Relaxed surfaces of AgSiCuZnTe4 (I-4)

Miller indices refer to the conventional cell with roughly a = 6.1 Å, c = 12.2 Å. A slab's termination, or an adsorbate's site, needn't be the most stable one. Unless it was free, the lattice is the bulk crystal's, which may come from another functional.

A (101) slab (3 Ag, 3 Cu, 3 Si, 12 Te and 3 Zn atoms), relaxed in r2SCAN with the first 10 atoms held:
24
Lattice="6.189 0 0 -3.0945 6.6458 0 0 0 30.1088" pbc="T T F"
Te 1.413 5.858 11.955
Ag 3.094 3.764 12.677
Te 1.48 1.639 13.459
Cu 0 6.366 14.046
Te -1.413 4.355 14.812
Si 0 2.323 15.416
Te 4.709 0.323 15.96
Zn 3.094 4.926 16.785
Te 1.413 2.976 17.432
Ag 3.094 0.882 18.154
Te 0.997 4.357 7.721
Ag 3.096 5.84 8.131
Cu 2.769 3.085 8.978
Te 1.791 0.676 9.33
Si 0.032 5.212 9.923
Te -1.463 3.227 10.517
Zn 0.026 1.132 11.326
Te -1.631 5.395 18.894
Cu 0.076 3.579 19.586
Te 4.857 1.501 20.191
Si 3.106 6.063 20.9
Zn 2.698 1.888 21.568
Te 1.525 4.207 21.592
Te 1.45 0.022 22.812

A (101) slab (6 Ag, 6 Cu, 6 Si, 24 Te and 6 Zn atoms), relaxed in r2SCAN with the first 22 atoms held:
48
Lattice="6.189 0 0 0 13.2915 0 0 0 30.8313" pbc="T T F"
Te 1.413 5.858 11.955
Te 4.507 12.504 11.955
Ag 3.094 3.764 12.677
Ag 0 10.41 12.677
Te 1.48 1.639 13.459
Te 4.574 8.284 13.459
Cu 0 6.366 14.046
Cu 3.094 13.012 14.046
Te 4.776 4.355 14.812
Te 1.682 11 14.812
Si 0 2.323 15.416
Si 3.094 8.969 15.416
Te 4.709 0.323 15.96
Te 1.614 6.969 15.96
Zn 3.094 4.926 16.785
Zn 0 11.571 16.785
Te 1.413 2.976 17.432
Te 4.507 9.622 17.432
Ag 3.094 0.882 18.154
Ag 0 7.528 18.154
Te 4.574 5.403 18.936
Te 1.48 12.048 18.936
Te 4.162 10.952 7.844
Te 1.385 4.664 7.874
Ag 6.119 12.623 8.175
Cu 2.798 3.081 9.129
Te 4.674 7.116 9.187
Cu 5.724 9.414 9.152
Te 1.828 0.689 9.345
Si 0.077 5.252 9.848
Si 3.071 11.805 9.947
Te 1.594 9.8 10.536
Te 4.811 3.247 10.571
Zn 0.013 1.137 11.244
Zn 3.135 7.705 11.208
Cu 0.086 3.586 19.56
Cu 3.177 10.23 19.568
Te 4.796 1.525 20.23
Te 1.83 8.096 20.206
Si 3.14 6.008 20.926
Si 6.162 12.743 20.855
Te 4.919 10.59 21.462
Zn 2.678 1.961 21.619
Te 1.477 4.234 21.633
Zn 5.982 8.102 21.689
Ag 2.885 11.693 22.635
Te 1.137 0.298 22.967
Te 4.449 6.582 22.977

A (102) slab (5 Ag, 5 Cu, 5 Si, 20 Te and 5 Zn atoms), relaxed in r2SCAN with the first 8 atoms held:
40
Lattice="6.189 0 0 0 17.0756 0 0 0 23.133" pbc="T T F"
Te 1.614 3.791 11.463
Zn 3.094 1.591 11.59
Si 3.094 5.86 11.59
Cu 3.094 10.129 11.59
Te 1.48 12.134 11.649
Ag 3.094 14.398 11.59
Te 1.413 16.613 11.577
Te 1.682 7.977 11.67
Te 1.098 4.158 6.916
Te 1.711 8.289 7.031
Te 1.547 12.368 7.328
Te 1.297 16.599 7.323
Ag 2.426 2.009 7.943
Zn 2.583 5.892 7.924
Si 2.723 10.294 7.96
Cu 2.586 14.559 8.018
Cu 0.258 3.678 9.262
Ag 0.114 7.925 9.367
Te 4.697 14.569 9.353
Si 6.176 16.663 9.414
Te 4.754 1.691 9.496
Te 4.602 5.721 9.532
Te 4.617 10.24 9.514
Zn 6.173 12.447 9.505
Te 4.7 10.06 13.621
Te 4.461 5.87 13.727
Si 6.15 12.123 13.718
Te 4.843 14.335 13.73
Te 4.622 1.464 13.782
Cu 0.049 16.507 13.751
Ag 0.231 3.857 13.877
Zn 0.133 7.876 13.899
Zn 2.682 14.231 15.093
Si 2.677 1.45 15.304
Cu 2.432 5.617 15.263
Ag 2.577 9.705 15.347
Te 1.304 12.183 15.836
Te 1.508 16.429 15.909
Te 1.171 7.568 16.199
Te 1.673 3.427 16.271

A (103) slab (4 Ag, 4 Cu, 4 Si, 16 Te and 4 Zn atoms), relaxed in r2SCAN with the first 12 atoms held:
32
Lattice="6.189 0 0 -3.0945 10.9897 0 0 0 27.3099" pbc="T T F"
Ag 3.094 0.533 11.34
Te 1.413 2.709 11.757
Zn 3.094 4.721 12.168
Te 1.614 6.904 12.471
Si 3.094 8.909 12.996
Te 1.682 10.971 13.486
Cu 0 2.107 13.824
Te 4.574 4.063 14.271
Ag 0 6.295 14.652
Te -1.682 8.471 15.07
Zn 0 10.483 15.48
Te 1.614 1.676 15.783
Te 1.307 3.476 7.543
Te 1.129 8.048 8.089
Ag 2.462 5.743 8.67
Te 4.747 1.095 9.022
Cu 2.442 2.156 9.328
Zn 2.528 9.586 9.454
Si -0.015 3.127 9.605
Te -1.423 5.221 10.175
Cu 0.221 7.243 10.308
Te -1.576 9.203 10.984
Si 3.139 3.627 16.323
Te 1.784 5.773 16.733
Cu 3.173 7.892 17.205
Te 1.5 9.844 17.591
Ag 0.032 1.191 18.041
Zn -0.356 5.431 18.088
Te 4.43 3.296 18.475
Si -0.487 9.621 19.075
Te -1.561 7.406 19.305
Te 1.639 0.438 20.246
